Relaxed structures from a DFT study of Mo((CH3)3CN)2(N(CH3)2)2 adsorbed on Mo(110) precovered with 2.3 (CH3)3CN per nm²

They can include metastable forms and reference structures, such as a clean host or a free molecule. Learned potentials proposed many of the starting structures, and made any amorphous part.

A slab (C28H66Mo101N8), relaxed in rev-vdW-DF2 with the first 50 atoms held:
203
Lattice="13.6343 0 0 -4.5448 12.8545 0 0 0 30" pbc="T T F"
Mo 0 0 6
Mo 2.727 0 6
Mo 5.454 0 6
Mo 8.181 0 6
Mo 10.907 0 6
Mo -0.909 2.571 6
Mo 1.818 2.571 6
Mo 4.545 2.571 6
Mo 7.272 2.571 6
Mo 9.998 2.571 6
Mo -1.818 5.142 6
Mo 0.909 5.142 6
Mo 3.636 5.142 6
Mo 6.363 5.142 6
Mo 9.089 5.142 6
Mo -2.727 7.713 6
Mo 0 7.713 6
Mo 2.727 7.713 6
Mo 5.454 7.713 6
Mo 8.181 7.713 6
Mo -3.636 10.284 6
Mo -0.909 10.284 6
Mo 1.818 10.284 6
Mo 4.545 10.284 6
Mo 7.272 10.284 6
Mo 0.909 1.286 8.226
Mo 3.636 1.286 8.226
Mo 6.363 1.286 8.226
Mo 9.089 1.286 8.226
Mo 11.816 1.286 8.226
Mo 0 3.856 8.226
Mo 2.727 3.856 8.226
Mo 5.454 3.856 8.226
Mo 8.181 3.856 8.226
Mo 10.907 3.856 8.226
Mo -0.909 6.427 8.226
Mo 1.818 6.427 8.226
Mo 4.545 6.427 8.226
Mo 7.272 6.427 8.226
Mo 9.999 6.427 8.226
Mo -1.818 8.998 8.226
Mo 0.909 8.998 8.226
Mo 3.636 8.998 8.226
Mo 6.363 8.998 8.226
Mo 9.089 8.998 8.226
Mo -2.727 11.569 8.226
Mo 0 11.569 8.226
Mo 2.727 11.569 8.226
Mo 5.454 11.569 8.226
Mo 8.181 11.569 8.226
Mo 10.903 0.018 10.428
Mo 13.628 0.003 10.449
Mo 12.711 2.563 10.424
Mo 9.105 5.148 10.425
Mo 2.713 7.724 10.406
Mo 8.186 7.71 10.447
Mo 10.911 7.694 10.427
Mo 0.923 12.844 10.41
Mo 2.735 -0.001 10.466
Mo 8.182 0.001 10.485
Mo 1.808 2.576 10.467
Mo 4.551 2.564 10.462
Mo 7.27 2.577 10.473
Mo 9.993 2.581 10.469
Mo -1.812 5.132 10.47
Mo 0.911 5.135 10.47
Mo 6.373 5.137 10.464
Mo 3.627 5.151 10.46
Mo -0.001 7.711 10.483
Mo 5.445 7.715 10.463
Mo -3.631 10.275 10.465
Mo -0.916 10.285 10.477
Mo 1.818 10.283 10.486
Mo 4.553 10.283 10.476
Mo 7.267 10.292 10.465
Mo 9.161 1.21 12.616
Mo 0.901 1.288 12.585
Mo 3.624 1.286 12.566
Mo 11.822 1.288 12.578
Mo 2.76 3.84 12.649
Mo 8.172 3.847 12.645
Mo 0.009 3.864 12.641
Mo 5.415 3.877 12.64
Mo 10.908 3.854 12.586
Mo 4.554 6.431 12.563
Mo 7.281 6.426 12.577
Mo 9.992 6.423 12.577
Mo -0.978 6.501 12.608
Mo 1.004 8.942 12.623
Mo 6.405 8.966 12.642
Mo 9.088 8.995 12.574
Mo -2.764 11.605 12.646
Mo 2.635 11.628 12.627
Mo 8.183 11.571 12.576
Mo 6.356 1.269 12.661
Mo 1.828 6.449 12.656
Mo -1.811 9.01 12.654
Mo 3.637 8.991 12.66
Mo 0.004 11.577 12.662
Mo 5.44 11.556 12.658
N 6.784 2.926 13.926
N 1.387 4.804 13.929
N 5.059 9.917 13.94
N -1.419 10.633 13.935
C 6.837 2.892 15.418
H -0.887 4.681 15.416
C 1.288 4.874 15.418
H -0.289 6.364 15.351
C 5.047 9.956 15.434
C -1.377 10.601 15.428
H 6.227 0.809 15.548
H 8.6 1.623 15.451
H 8.969 3.369 15.512
H 0.371 9.296 15.456
H 3.797 11.743 15.505
H 4.871 1.969 15.613
H 0.812 2.753 15.615
H 5.352 4.471 15.622
H 7.032 5.061 15.619
H 2.137 6.874 15.562
H 4.132 7.986 15.608
H -1.191 8.433 15.569
H -3.366 9.718 15.622
H 7.215 10.129 15.581
H 2.884 10.207 15.57
H -3.356 11.501 15.622
H 6.367 11.698 15.567
H 0.401 11.845 15.556
H -1.133 12.758 15.617
H 2.548 3.126 15.745
H 3.344 5.562 15.666
H 5.912 7.963 15.652
C -0.112 5.366 15.796
H 10.962 1.662 15.936
C 5.908 1.79 15.938
C 8.268 2.595 15.867
C -0.646 9.335 15.89
C 3.801 10.716 15.913
C 6.317 10.659 15.937
C -0.63 11.834 15.945
C 1.538 3.481 16.01
C 6.376 4.247 15.967
H 9.298 5.614 16.005
C 2.326 5.862 15.961
H 10.947 6.278 15.997
C 5.019 8.521 15.979
C -2.813 10.606 15.971
H 9.544 7.376 16.087
C 9.941 6.403 16.421
H 11.774 3.145 16.513
H 12.523 1.544 16.788
C 11.562 2.098 16.762
H -0.229 5.453 16.888
H 5.933 1.75 17.039
H 8.344 2.544 16.965
H -0.552 9.316 16.988
H 6.332 10.679 17.038
H 3.776 10.778 17.013
H -0.585 11.828 17.046
H 1.45 3.509 17.109
H 6.377 4.232 17.069
H 2.277 5.909 17.062
H 4.992 8.528 17.081
H -2.805 10.611 17.073
H 9.763 0.274 17.521
N 10.863 2.007 18.031
C 9.972 6.325 17.957
H 7.875 5.771 18.127
H -1.697 7.261 18.124
H 8.17 7.529 18.202
H 10.57 8.404 18.234
C 10.433 0.65 18.32
N 10.482 5.031 18.353
H 6.754 12.813 18.37
C 8.556 6.544 18.51
C 10.92 7.399 18.52
H 9.899 0.607 19.277
Mo 10.631 3.526 19.274
H -0.507 5.241 19.25
H 6.867 2.413 19.377
H 6.908 4.186 19.574
H 8.561 6.493 19.608
H 10.959 7.336 19.617
H 0.635 4.067 19.968
C 6.855 3.23 20.113
C -0.3 4.639 20.143
N 9.276 3.106 20.324
N 12.22 3.754 20.43
H 5.902 3.19 20.665
H -0.11 5.325 20.993
H 7.955 0.915 21.119
C 8.046 3.094 21.077
H -0.315 2.345 21.575
H 8.12 5.219 21.551
C 12.427 2.996 21.652
C 7.954 1.754 21.83
H 11.557 2.362 21.866
C 8.054 4.259 22.081
H 7.029 1.706 22.424
H 8.811 1.636 22.508
H -1.047 3.675 22.514
H 7.136 4.254 22.688
H 8.92 4.176 22.754

A slab (C28H66Mo101N8), relaxed in rev-vdW-DF2 with the first 50 atoms held:
203
Lattice="13.6343 0 0 -4.5448 12.8545 0 0 0 30" pbc="T T F"
Mo 0 0 6
Mo 2.727 0 6
Mo 5.454 0 6
Mo 8.181 0 6
Mo 10.907 0 6
Mo -0.909 2.571 6
Mo 1.818 2.571 6
Mo 4.545 2.571 6
Mo 7.272 2.571 6
Mo 9.998 2.571 6
Mo -1.818 5.142 6
Mo 0.909 5.142 6
Mo 3.636 5.142 6
Mo 6.363 5.142 6
Mo 9.089 5.142 6
Mo -2.727 7.713 6
Mo 0 7.713 6
Mo 2.727 7.713 6
Mo 5.454 7.713 6
Mo 8.181 7.713 6
Mo -3.636 10.284 6
Mo -0.909 10.284 6
Mo 1.818 10.284 6
Mo 4.545 10.284 6
Mo 7.272 10.284 6
Mo 0.909 1.286 8.226
Mo 3.636 1.286 8.226
Mo 6.363 1.286 8.226
Mo 9.089 1.286 8.226
Mo 11.816 1.286 8.226
Mo 0 3.856 8.226
Mo 2.727 3.856 8.226
Mo 5.454 3.856 8.226
Mo 8.181 3.856 8.226
Mo 10.907 3.856 8.226
Mo -0.909 6.427 8.226
Mo 1.818 6.427 8.226
Mo 4.545 6.427 8.226
Mo 7.272 6.427 8.226
Mo 9.999 6.427 8.226
Mo -1.818 8.998 8.226
Mo 0.909 8.998 8.226
Mo 3.636 8.998 8.226
Mo 6.363 8.998 8.226
Mo 9.089 8.998 8.226
Mo -2.727 11.569 8.226
Mo 0 11.569 8.226
Mo 2.727 11.569 8.226
Mo 5.454 11.569 8.226
Mo 8.181 11.569 8.226
Mo -0.904 2.554 10.414
Mo 4.57 2.554 10.416
Mo 9.067 5.136 10.42
Mo 2.743 7.714 10.411
Mo 8.192 7.721 10.426
Mo -3.631 10.27 10.431
Mo -0.913 10.312 10.422
Mo 1.806 10.276 10.444
Mo 3.652 12.846 10.442
Mo 10.884 0.03 10.457
Mo 7.287 2.547 10.489
Mo 1.828 2.564 10.477
Mo 10.008 2.582 10.453
Mo 0.904 5.145 10.478
Mo 3.65 5.135 10.473
Mo 6.369 5.137 10.469
Mo -1.811 5.152 10.482
Mo -2.724 7.71 10.47
Mo -0.017 7.703 10.477
Mo 5.461 7.711 10.464
Mo 4.518 10.296 10.467
Mo 7.241 10.303 10.479
Mo -4.543 12.847 10.464
Mo -1.814 12.853 10.477
Mo 0.933 12.852 10.488
Mo 10.932 3.917 12.508
Mo 0.841 8.955 12.499
Mo 8.198 11.568 12.548
Mo 0.896 1.332 12.643
Mo 11.889 1.29 12.589
Mo 2.831 3.78 12.597
Mo 0.023 3.875 12.646
Mo 8.231 3.871 12.574
Mo 1.801 6.397 12.616
Mo 4.509 6.415 12.628
Mo 7.278 6.412 12.644
Mo 9.989 6.438 12.627
Mo 3.637 8.92 12.561
Mo -1.84 8.998 12.646
Mo 6.388 8.991 12.601
Mo 9.062 9.039 12.571
Mo -0.01 11.517 12.586
Mo 6.417 1.244 12.681
Mo 3.66 1.275 12.682
Mo 5.463 3.808 12.67
Mo -2.729 11.571 12.664
Mo 2.679 11.564 12.725
Mo 9.105 1.318 12.762
Mo -0.924 6.435 12.801
Mo 5.428 11.58 12.852
N 5.946 5.466 13.943
N 2.257 0.339 13.969
N 0.505 5.42 13.999
N -2.402 7.49 13.996
H 2.313 8.873 14.436
H 11.676 2.364 14.637
H 7.256 9.485 14.575
H 11.555 0.53 14.746
H 4.024 9.476 14.735
H 2.949 4.797 14.78
N 9.718 1.558 14.871
H 8.786 8.022 14.901
H 0.485 10.449 14.883
N 2.546 10.956 14.851
N 5.386 11.48 14.877
H 1.878 3.363 14.995
H 9.726 3.672 15.036
H 5.622 8.778 14.975
C 2.964 9.592 15.033
C 11.141 1.491 15.118
H 4.569 3.584 15.128
H 9.794 9.502 15.085
Mo 3.836 12.711 15.052
H 4.033 6.538 15.209
H 8.144 2.868 15.342
C 2.158 4.344 15.413
C 0.944 5.264 15.416
C 5.837 5.328 15.431
H 9.569 5.88 15.374
C 10.829 7.617 15.43
C 6.483 9.337 15.373
C 1.22 11.09 15.442
H 8.028 11.572 15.375
H 0.89 12.132 15.408
C 2.23 0.311 15.467
C 9.227 2.785 15.489
H 2.261 6.977 15.452
C 9.588 8.499 15.496
H 0.069 0.344 15.605
H 4.365 0.777 15.6
H 0.79 1.958 15.591
H 6.23 3.181 15.56
H -3.129 11.165 15.573
H -1.355 11.214 15.624
H -1.148 9.001 15.731
H -0.667 3.832 15.769
C 5.417 3.895 15.756
H 7.927 4.893 15.815
H 11.246 5.512 15.756
H 0.582 7.374 15.792
H 3.303 2.16 15.871
C 10.443 6.23 15.939
H 7.518 6.622 15.878
C 6.111 10.711 15.921
C 0.919 0.934 15.962
C 4.798 6.326 15.973
C 1.361 6.628 15.971
C -2.265 11.722 15.964
C 3.412 1.088 16.051
C 7.163 5.612 16.124
H 6.955 8.714 16.145
H 2.864 9.226 16.074
H 11.4 1.562 16.195
H 5.263 7.279 16.245
C -0.121 4.617 16.316
C -1.712 8.249 16.304
C 7.428 11.405 16.289
H 2.577 4.195 16.419
H 9.224 8.617 16.53
H 1.215 10.742 16.495
H 9.438 2.797 16.578
N 7.775 0.343 16.669
H -0.839 5.351 16.69
H -1.014 7.497 16.682
H 5.119 3.8 16.811
H 7.251 12.365 16.792
H 4.292 5.931 16.867
H 10.193 6.243 17.014
H 8.018 10.766 16.965
H 3.468 0.929 17.141
H 0.896 0.958 17.065
H 1.578 6.572 17.051
H 4.409 9.93 17.078
H -2.301 11.687 17.066
H 0.361 4.155 17.192
H 7.045 5.542 17.219
H -2.162 8.747 17.177
C 5.306 10.543 17.218
H 5.647 1.717 17.561
H 4.992 11.525 17.584
H 7.069 2.768 17.782
H 5.934 10.06 17.984
C 7.471 0.644 18.053
C 6.556 1.871 18.155
H 1.226 12.139 18.228
H 9.321 1.768 18.37
H 2.802 11.374 18.569
C 2.21 12.291 18.694
C 8.767 0.942 18.838
H 9.428 0.068 18.887
H 6.267 2.048 19.204
H 2.059 12.469 19.77
H 8.517 1.237 19.869
